Relaxed surfaces of BiTaO4 (Pbcn)

Miller indices refer to the conventional cell with roughly a = 5.2 Å, b = 12.6 Å, c = 5.1 Å. A slab's termination, or an adsorbate's site, needn't be the most stable one. Unless it was free, the lattice is the bulk crystal's, which may come from another functional.

A (110) slab (12 Bi, 48 O and 12 Ta atoms), relaxed in r2SCAN+rVV10:
72
Lattice="5.1538 0 0 0 13.6576 0 0 0 28.3125" pbc="T T F"
O 0.565 4.551 7.509
O 2.012 11.38 7.509
Bi 1.135 6.701 7.966
Bi 1.442 13.529 7.966
O 2.901 2.78 8.197
O 4.83 9.609 8.197
O 0.396 1.818 8.627
O 2.181 8.646 8.627
Ta 1.342 3.629 8.887
Ta 1.235 10.458 8.887
O 3.072 0.261 9.218
O 4.659 7.09 9.218
O 2.045 5.455 9.466
O 0.532 12.284 9.466
Ta 3.92 2.045 9.746
Ta 3.811 8.874 9.746
O 4.984 3.651 10.211
O 2.747 10.48 10.211
O 2.411 2.886 10.694
O 0.166 9.714 10.694
Bi 3.886 5.737 11.031
Bi 3.845 12.566 11.031
O 4.582 1.006 11.235
O 3.148 7.835 11.235
O 0.511 6.67 12.304
O 2.066 13.499 12.304
Bi 1.315 2.076 12.493
Bi 1.261 8.904 12.493
O 2.872 5.076 12.957
O 4.858 11.904 12.957
O 0.293 4.048 13.293
O 2.284 10.877 13.293
Ta 1.277 5.834 13.835
Ta 1.3 12.663 13.835
O 3.122 2.377 13.876
O 4.609 9.205 13.876
O 0.545 0.641 14.437
O 2.032 7.47 14.437
Ta 3.877 4.012 14.477
Ta 3.854 10.841 14.477
O 4.86 5.798 15.02
O 2.87 12.627 15.02
O 2.281 4.771 15.356
O 0.296 11.599 15.356
Bi 3.892 0.942 15.819
Bi 3.838 7.771 15.819
O 4.643 3.176 16.009
O 3.088 10.005 16.009
O 2.005 2.011 17.078
O 0.572 8.84 17.078
Bi 1.268 4.109 17.281
Bi 1.309 10.938 17.281
O 4.988 0.132 17.618
O 2.743 6.961 17.618
O 0.17 6.195 18.101
O 2.407 13.024 18.101
Ta 1.343 0.973 18.567
Ta 1.234 7.801 18.567
O 3.109 4.392 18.847
O 4.621 11.22 18.847
O 0.495 2.756 19.094
O 2.082 9.585 19.094
Ta 3.812 6.217 19.425
Ta 3.919 13.046 19.425
O 2.973 1.2 19.685
O 4.757 8.029 19.685
O 0.324 0.237 20.116
O 2.253 7.066 20.116
Bi 4.019 3.146 20.346
Bi 3.712 9.974 20.346
O 4.588 5.295 20.804
O 3.142 12.124 20.804

A (010) slab (4 Bi, 16 O and 4 Ta atoms), relaxed in r2SCAN+rVV10:
24
Lattice="5.1538 0 0 0 5.1861 0 0 0 25.8403" pbc="T T F"
O 0.502 1.192 7.571
O 2.075 3.994 7.571
Bi 3.865 2.593 7.827
Ta 1.288 0 8.719
O 2.92 1.171 9.174
O 4.811 4.016 9.174
O 0.314 1.031 10.346
O 2.262 4.155 10.346
Ta 3.865 0 10.758
Bi 1.288 2.593 11.762
O 3.146 1.148 12.075
O 4.585 4.038 12.075
O 0.569 1.445 13.765
O 2.008 3.741 13.765
Bi 3.865 0 14.078
Ta 1.288 2.593 15.082
O 2.891 1.562 15.494
O 4.839 3.624 15.494
O 0.343 1.423 16.666
O 2.234 3.764 16.666
Ta 3.865 2.593 17.121
Bi 1.288 0 18.013
O 3.079 1.401 18.269
O 4.652 3.785 18.269

A (100) slab (8 Bi, 32 O and 8 Ta atoms), relaxed in r2SCAN+rVV10:
48
Lattice="5.1538 0 0 0 12.6346 0 0 0 24.9078" pbc="T T F"
O 2.871 0.531 7.484
O 0.294 12.104 7.484
O 0.462 2.357 7.65
O 3.038 10.278 7.65
Ta 1.231 0.848 8.429
Ta 3.808 11.787 8.429
Bi 1.221 4.066 8.731
Bi 3.798 8.568 8.731
O 2.045 2.383 9.706
O 4.621 10.252 9.706
O 4.922 0.409 9.765
O 2.345 12.226 9.765
O 4.681 4.057 9.997
O 2.104 8.578 9.997
O 2.283 5.727 10.115
O 4.86 6.907 10.115
Bi 3.847 1.924 11.073
Bi 1.27 10.711 11.073
Ta 3.85 5.363 11.203
Ta 1.273 7.272 11.203
O 3.176 4.009 12.281
O 0.332 5.778 12.287
O 2.909 6.857 12.287
O 0.599 8.625 12.281
O 2.909 0.54 12.621
O 0.599 2.308 12.627
O 3.176 10.327 12.627
O 0.332 12.095 12.621
Ta 1.273 0.954 13.705
Ta 3.85 11.68 13.705
Bi 1.27 4.393 13.835
Bi 3.847 8.241 13.835
O 4.86 0.59 14.792
O 2.283 12.045 14.792
O 2.104 2.261 14.911
O 4.681 10.374 14.911
O 2.345 5.908 15.143
O 4.922 6.726 15.143
O 4.621 3.934 15.202
O 2.045 8.7 15.202
Bi 3.798 2.251 16.177
Bi 1.221 10.384 16.177
Ta 3.808 5.469 16.479
Ta 1.231 7.165 16.479
O 3.038 3.961 17.258
O 0.462 8.674 17.258
O 0.294 5.786 17.424
O 2.871 6.848 17.424

A (111) slab (12 Bi, 48 O and 12 Ta atoms), relaxed in r2SCAN+rVV10:
72
Lattice="7.3114 0 0 3.6329 13.1529 0 0 0 24.924" pbc="T T F"
O 6.128 1.135 7.728
O 7.814 9.37 7.798
O 5.886 4.764 7.886
O 3.092 4.881 7.969
O 4.682 12.468 8.272
O 3.343 7.511 8.428
Bi 8.314 7.181 8.531
Ta 4.652 5.994 8.596
O 8.184 12.193 8.614
Bi 2.796 0.537 8.686
Ta 10.184 12.766 8.718
O 1.417 2.546 8.91
O 5.956 7.349 9.021
Bi 6.253 2.91 9.072
O 10.098 10.74 9.213
Bi 4.53 9.249 9.331
Ta 8.153 10.314 9.31
O 4.06 2.565 9.473
Ta 2.621 3.836 9.481
O 8.567 5.349 9.926
O 6.35 10.564 10.056
O 8.548 8.533 10.171
O 6.66 0.461 10.324
O 4.294 5.267 10.263
O 2.715 0.137 10.813
O 6.758 3.837 11.369
O 4.2 8.654 11.424
O 8.377 11.199 11.383
O 2.392 3.713 11.48
Ta 6.567 11.618 11.826
Ta 8.245 5.201 11.898
O 6.995 6.636 12.034
O 4.575 11.379 12.089
Bi 4.595 6.23 12.321
O 2.324 6.402 12.446
Bi 10.025 12.763 12.405
O 5.079 1.67 12.478
Bi 8.322 8.463 12.519
Bi 2.808 1.843 12.603
O 6.46 9.847 12.835
O 0.408 1.437 12.89
Ta 6.469 2.872 13.026
Ta 4.468 9.608 13.098
O 5.011 4.36 13.444
O 9.97 10.027 13.541
O 6.836 12.572 13.5
O 7.956 4.236 13.555
O 4.688 7.936 14.111
O 8.054 7.612 14.6
O 3.109 2.806 14.661
O 9.8 12.692 14.753
O 4.686 10.661 14.868
O 6.147 2.723 14.998
Ta 4.782 4.237 15.443
O 3.343 5.508 15.451
Ta 10.194 10.912 15.614
Bi 6.505 11.976 15.593
O 8.249 10.485 15.711
O 1.447 0.724 15.903
Bi 8.461 5.163 15.852
O 5.986 5.527 16.014
Bi 4.607 7.536 16.238
Ta 8.163 8.46 16.206
Ta 2.751 2.079 16.328
O 2.852 9.032 16.31
Bi 6.4 0.892 16.393
O 4.06 0.562 16.496
O 6.354 8.758 16.652
O 4.311 3.191 16.955
O 1.517 3.309 17.038
O 10.533 11.856 17.126
O 8.586 6.937 17.196
